Relaxed surfaces of PdMgTeO6 (P321)

Miller indices refer to the conventional cell with roughly a = 8.7 Å, c = 4.5 Å. A slab's termination, or an adsorbate's site, needn't be the most stable one. Unless it was free, the lattice is the bulk crystal's, which may come from another functional.

A (0001) slab (9 Mg, 54 O, 9 Pd and 9 Te atoms), relaxed in r2SCAN with the first 36 atoms held:
81
Lattice="8.6309 0 0 -4.3155 7.4746 0 0 0 27.9421" pbc="T T F"
O 1.449 0.71 11.619
O 7.291 0.9 11.619
O 4.206 5.865 11.619
O 4.566 0.898 11.741
O 2.81 3.071 11.741
O 5.57 3.505 11.741
O -0.045 3.369 11.845
O -1.375 5.829 11.845
O 1.42 5.751 11.845
Pd 5.967 0 12.848
Pd 1.332 2.307 12.848
Te 4.315 2.492 12.806
Pd -2.983 5.167 12.848
Te 0 4.983 12.89
O 2.94 1.646 13.851
O 5.735 1.723 13.851
O 4.271 4.105 13.851
O 1.255 3.969 13.955
O -1.506 4.403 13.955
O 0.251 6.577 13.955
O -0.11 1.61 14.077
O 2.976 6.575 14.077
O -2.866 6.765 14.077
Te 0 0 15.139
Mg 3.117 0 15.139
Mg -1.559 2.7 15.139
Mg 2.757 4.775 15.139
O 1.449 0.71 16.201
O 7.291 0.9 16.201
O 4.206 5.865 16.201
O 4.566 0.898 16.323
O 2.81 3.071 16.323
O 5.57 3.505 16.323
O -0.045 3.369 16.427
O -1.375 5.829 16.427
O 1.42 5.751 16.427
O 4.71 0.908 7.136
O 2.746 2.941 7.136
O 5.49 3.625 7.136
O 0.034 3.279 7.227
O -1.492 5.806 7.227
O 1.459 5.864 7.227
Te 0 4.983 8.053
Te 4.315 2.492 8.154
Pd 5.897 0.012 8.361
Pd 1.377 2.361 8.361
Pd 5.672 5.101 8.361
O 2.989 1.613 9.277
O 5.74 1.782 9.277
O 1.206 4.012 9.332
O 4.218 4.08 9.277
O -1.444 4.424 9.332
O 0.238 6.513 9.332
O -0.142 1.593 9.48
O 3.007 6.555 9.48
O -2.865 6.801 9.48
Te 0 0 10.563
Mg 3.114 0.011 10.555
Mg 7.064 2.692 10.555
Mg 2.768 4.772 10.555
Te 4.315 2.492 17.335
Pd 5.975 0.004 17.439
Pd 1.332 2.298 17.439
Pd 5.64 5.172 17.439
Te 0 4.983 17.475
O 2.952 1.714 18.465
O 5.67 1.699 18.465
O 4.324 4.061 18.465
O 1.237 3.976 18.595
O -1.491 4.415 18.595
O 0.253 6.558 18.595
O 0.004 1.58 18.655
O -2.949 6.681 18.655
O 2.945 6.688 18.655
Mg 2.958 0.008 19.451
Mg 7.145 2.558 19.451
Mg 2.843 4.909 19.451
Te 0 0 19.952
O 1.607 0.466 20.771
O 7.424 1.159 20.771
O 3.916 5.85 20.771

A (10-10) slab (12 Mg, 72 O, 12 Pd and 12 Te atoms), relaxed in r2SCAN:
108
Lattice="4.5814 0 0 0 17.2618 0 0 0 29.2692" pbc="T T F"
Te 0.015 17.081 7.251
O 3.494 8.944 7.425
O 3.168 7.659 7.743
O 3.717 1.297 7.833
O 3.36 15.751 7.756
O 3.289 4.251 7.943
Mg 4.156 5.918 8.082
O 3.262 12.049 8.087
Pd 2.245 10.306 8.162
O 1.344 5.889 8.671
O 1.398 14.305 8.71
O 1.059 8.918 8.848
O 1.118 17.241 8.798
O 1.018 3.068 8.89
O 1.057 11.525 9.068
Te 2.247 4.265 9.473
Pd 2.196 7.456 9.504
Pd 2.357 15.857 9.465
Te 2.353 12.907 9.57
Mg 4.555 1.613 9.732
O 3.41 5.91 10.049
Mg 4.57 10.196 10.112
O 3.499 14.367 10.156
O 3.335 0.054 10.499
O 3.346 3.089 10.585
O 3.249 8.757 10.58
O 3.352 11.671 10.709
O 1.257 15.978 11.148
O 1.36 4.509 11.218
O 1.154 7.443 11.201
O 1.344 13.047 11.255
O 1.192 1.544 11.491
O 1.175 10.176 11.682
Mg 4.541 5.866 11.879
Mg 0.019 14.537 11.903
Te 2.271 0.049 12.101
Te 2.243 8.673 12.227
Pd 2.281 3.042 12.254
Pd 2.294 11.685 12.357
O 3.292 1.449 12.944
O 3.289 7.22 12.909
O 3.326 15.917 12.922
O 3.53 4.448 13.004
O 3.298 10.048 13.034
O 3.533 13.124 13.009
O 1.057 5.675 13.737
O 1.069 14.36 13.735
O 1.207 17.092 13.718
O 1.175 8.402 13.79
O 1.066 2.907 13.896
O 1.065 11.587 13.948
Mg 0 1.241 14.635
Te 0 4.329 14.635
Pd 2.291 6.974 14.635
Mg 0 9.91 14.635
Te 0 13.034 14.635
Pd 2.291 15.696 14.635
O 3.516 11.587 15.321
O 3.516 2.907 15.373
O 3.524 5.675 15.532
O 3.406 8.402 15.479
O 3.512 14.36 15.534
O 3.375 17.092 15.551
O 1.284 10.048 16.235
O 1.29 1.449 16.325
O 1.052 4.448 16.266
O 1.048 13.124 16.26
O 1.255 15.917 16.347
O 1.292 7.22 16.36
Pd 2.288 11.685 16.913
Pd 2.3 3.042 17.015
Te 2.338 8.673 17.043
Te 2.31 0.049 17.169
Mg 0.04 5.866 17.39
Mg 4.562 14.537 17.366
O 3.406 10.176 17.587
O 3.39 1.544 17.779
O 3.238 13.047 18.014
O 3.221 4.509 18.051
O 3.427 7.443 18.068
O 3.325 15.978 18.121
O 1.229 11.671 18.56
O 1.236 3.089 18.684
O 1.332 8.757 18.69
O 1.247 0.054 18.77
O 1.083 14.367 19.113
O 1.172 5.91 19.22
Mg 0.011 10.196 19.157
Mg 0.026 1.613 19.537
Te 2.229 12.907 19.699
Te 2.335 4.265 19.796
Pd 2.385 7.456 19.765
Pd 2.224 15.857 19.804
O 3.525 11.525 20.201
O 3.564 3.068 20.379
O 3.522 8.918 20.421
O 3.463 17.241 20.471
O 3.237 5.889 20.598
O 3.184 14.305 20.559
Pd 2.336 10.306 21.107
Mg 0.425 5.918 21.187
O 1.319 12.049 21.182
O 1.293 4.251 21.326
O 0.865 1.297 21.437
O 1.413 7.659 21.526
O 1.222 15.751 21.513
O 1.087 8.944 21.844
Te 4.567 17.081 22.018

A (10-11) slab (9 Mg, 54 O, 9 Pd and 9 Te atoms), relaxed in r2SCAN with the first 33 atoms held:
81
Lattice="8.6309 0 0 4.3155 8.7669 0 0 0 25.8771" pbc="T T F"
O 8.521 3.971 10.905
O 2.94 4.058 11.116
Pd 5.967 5.985 11.111
O 11.571 7.913 11.106
O 5.735 7.979 11.066
O 5.735 3.992 11.157
O 8.521 8 11.318
Mg 2.757 0.717 11.654
O 1.255 2.023 12.242
Pd 9.963 4.018 12.317
O 4.271 1.961 12.401
Te 4.315 3.883 12.449
O 7.125 1.653 12.469
O 4.566 5.798 12.524
O 10.08 6.022 12.53
O 7.291 5.86 12.629
Te 8.631 7.182 13.064
Mg 11.748 7.182 13.064
O 7.291 8.505 13.499
O 10.08 8.343 13.599
O 4.566 8.567 13.605
Te 8.631 1.715 13.68
O 8.586 3.637 13.727
O 2.81 3.945 13.66
Pd 5.648 1.58 13.812
O 5.57 3.575 13.887
Mg 7.072 4.881 14.475
O 8.521 6.365 14.811
O 7.256 1.54 15.012
O 1.42 1.606 14.972
O 11.571 6.452 15.022
Pd 5.967 8.38 15.017
O 5.735 6.386 15.063
O 5.036 5.454 6.743
O 5.773 1.985 7.055
O 3.822 5.661 7.063
O 2.9 1.64 7.18
O 7.925 5.373 7.404
Pd 6.065 4.106 7.553
Mg 7.184 7.189 8.034
Te 4.451 1.579 8.316
O 5.599 8.404 8.303
O 8.729 8.378 8.307
Pd 1.438 1.624 8.498
O 10.106 3.644 8.539
O 11.465 8.003 8.545
O 4.472 3.459 8.662
O 7.376 3.286 8.802
Te 8.597 4.733 9.136
Mg 3.104 4.807 9.188
O 10.043 5.962 9.469
O 2.939 1.49 9.684
O 7.305 6.093 9.685
O 4.607 6.169 9.651
Pd 9.983 7.979 9.84
Te 4.304 8.086 9.761
O 5.596 1.198 9.866
O 8.635 1.231 9.856
Mg 7.079 2.446 10.62
O 4.461 1.688 15.405
Mg 2.705 3.062 15.572
O 4.158 4.439 15.971
Pd 9.981 6.301 16.245
O 7.03 3.994 16.346
O 9.882 4.274 16.288
Te 4.316 6.26 16.417
O 4.605 8.189 16.46
O 7.235 8.317 16.503
O 10.071 8.26 16.474
Mg 7.477 0.717 16.84
Pd 5.251 3.19 16.955
Te 4.362 0.565 17.262
O 8.806 2.054 17.458
O 3.509 2.312 17.475
Te 8.495 3.893 17.573
O 8.579 5.956 17.588
O 11.419 6.299 17.574
O 5.952 1.548 17.847
O 5.456 5.947 17.866
Mg 7.032 7.06 18.052
O 8.196 8.49 18.815

A (10-12) slab (15 Mg, 90 O, 15 Pd and 15 Te atoms), relaxed in r2SCAN with the first 60 atoms held:
135
Lattice="8.6309 0 0 0 15.6355 0 0 0 27.2345" pbc="T T F"
Te 4.315 4.383 11.247
O 8.521 0.114 11.314
Pd 1.332 4.22 11.341
O 2.976 8.66 11.266
O 2.94 0.146 11.54
O 5.735 0.072 11.563
O 4.271 6.233 11.773
O 7.125 6.548 11.785
O 1.255 6.133 11.912
Pd 5.967 2.014 12.017
Te 4.315 9.831 12.017
Mg 7.433 9.831 12.017
O 1.255 13.53 12.122
O 7.125 13.115 12.249
O 4.271 13.43 12.261
O 2.94 3.881 12.494
O 5.735 3.955 12.471
O 8.521 3.913 12.72
Pd 1.332 15.443 12.693
Mg 2.757 7.25 12.808
O 5.765 10.821 12.824
O 2.976 11.003 12.769
Te 4.315 15.279 12.787
O 0.251 11.037 12.886
O 4.566 1.48 13.338
O 1.449 1.695 13.4
Mg 7.072 5.266 13.416
Te 0 12.872 13.437
O 7.291 1.513 13.456
O 4.206 8.603 13.504
Pd 5.648 12.709 13.531
O 7.256 8.635 13.73
O 1.42 8.561 13.753
O 8.586 14.722 13.963
O 2.81 15.037 13.975
O 5.57 14.622 14.102
Te 0 2.685 14.207
Mg 3.117 2.685 14.207
Pd 1.651 10.503 14.207
O 5.57 6.383 14.312
O 2.81 5.968 14.439
O 8.586 6.284 14.451
O 1.42 12.444 14.661
O 7.256 12.37 14.684
Pd 5.648 8.297 14.883
O 4.206 12.402 14.91
Mg 7.072 0.104 14.998
O 1.449 3.675 15.014
O 7.291 3.856 14.959
Te 0 8.133 14.977
O 4.566 3.89 15.076
O 0.251 9.969 15.528
Te 4.315 5.726 15.627
O 2.976 10.002 15.646
O 5.765 10.184 15.59
Mg 2.757 13.755 15.606
O 8.521 1.457 15.694
Pd 1.332 5.562 15.721
O 5.735 1.415 15.943
O 2.94 1.488 15.921
O 2.715 14.546 7.19
O 1.04 12.429 7.691
O 4.398 12.3 7.803
O 7.037 11.791 7.869
O 8.343 2.62 8.408
Te 4.084 14.079 8.407
O 0.398 9.746 8.459
Pd 1.185 14.209 8.501
O 4.544 0.141 8.894
O 7.601 15.612 8.943
O 1.565 0.472 9.042
Te 8.599 11.554 8.983
Pd 5.661 11.597 9.187
Mg 7.158 3.89 9.291
O 1.457 7.343 9.353
O 7.224 7.253 9.374
O 2.694 13.628 9.626
Te 8.624 1.353 9.737
O 8.515 13.323 9.745
O 5.503 13.448 9.676
Mg 3.154 1.315 9.94
O 5.583 5.056 9.894
Pd 1.566 9.246 9.912
O 0.006 4.951 10.019
O 2.819 4.57 10.067
O 7.226 10.966 10.255
O 1.387 11.174 10.273
Te 0.071 6.785 10.502
O 4.165 11.05 10.509
O 1.447 2.359 10.627
O 7.239 2.434 10.617
O 4.612 2.562 10.636
Pd 5.706 6.928 10.579
Mg 7.101 14.476 10.6
O 0.248 8.635 11.177
O 5.763 8.842 11.168
Mg 2.711 12.387 11.269
O 4.317 7.566 16.207
O 7.132 7.922 16.211
Mg 7.405 11.206 16.246
O 1.228 7.49 16.338
Pd 5.978 3.352 16.403
Te 4.322 11.141 16.442
O 1.269 14.738 16.583
O 4.281 14.772 16.625
O 7.242 14.446 16.66
O 2.94 5.302 16.907
O 5.685 5.293 16.899
Pd 1.348 1.099 17.087
O 0.006 5.21 17.092
Mg 2.806 8.631 17.094
Te 4.298 0.981 17.186
O 5.818 12.138 17.228
O 3.015 12.363 17.218
O 0.132 12.263 17.287
Mg 7.172 6.387 17.587
O 4.594 2.82 17.779
O 1.353 2.918 17.762
O 7.263 2.934 17.794
O 4.241 9.906 17.819
Pd 5.744 14.065 17.802
Te 0.099 14.113 17.971
Mg 2.951 3.886 18.32
O 2.826 0.792 18.375
O 1.749 9.718 18.42
Pd 1.577 11.513 18.379
O 0.068 0.332 18.456
O 5.596 0.303 18.501
Te 8.63 4.066 18.793
Mg 7.202 1.447 19.073
O 1.406 13.393 19.107
O 7.203 13.722 19.066
O 7.432 5.422 19.247
O 1.61 4.745 19.432
O 8.225 2.769 20.063
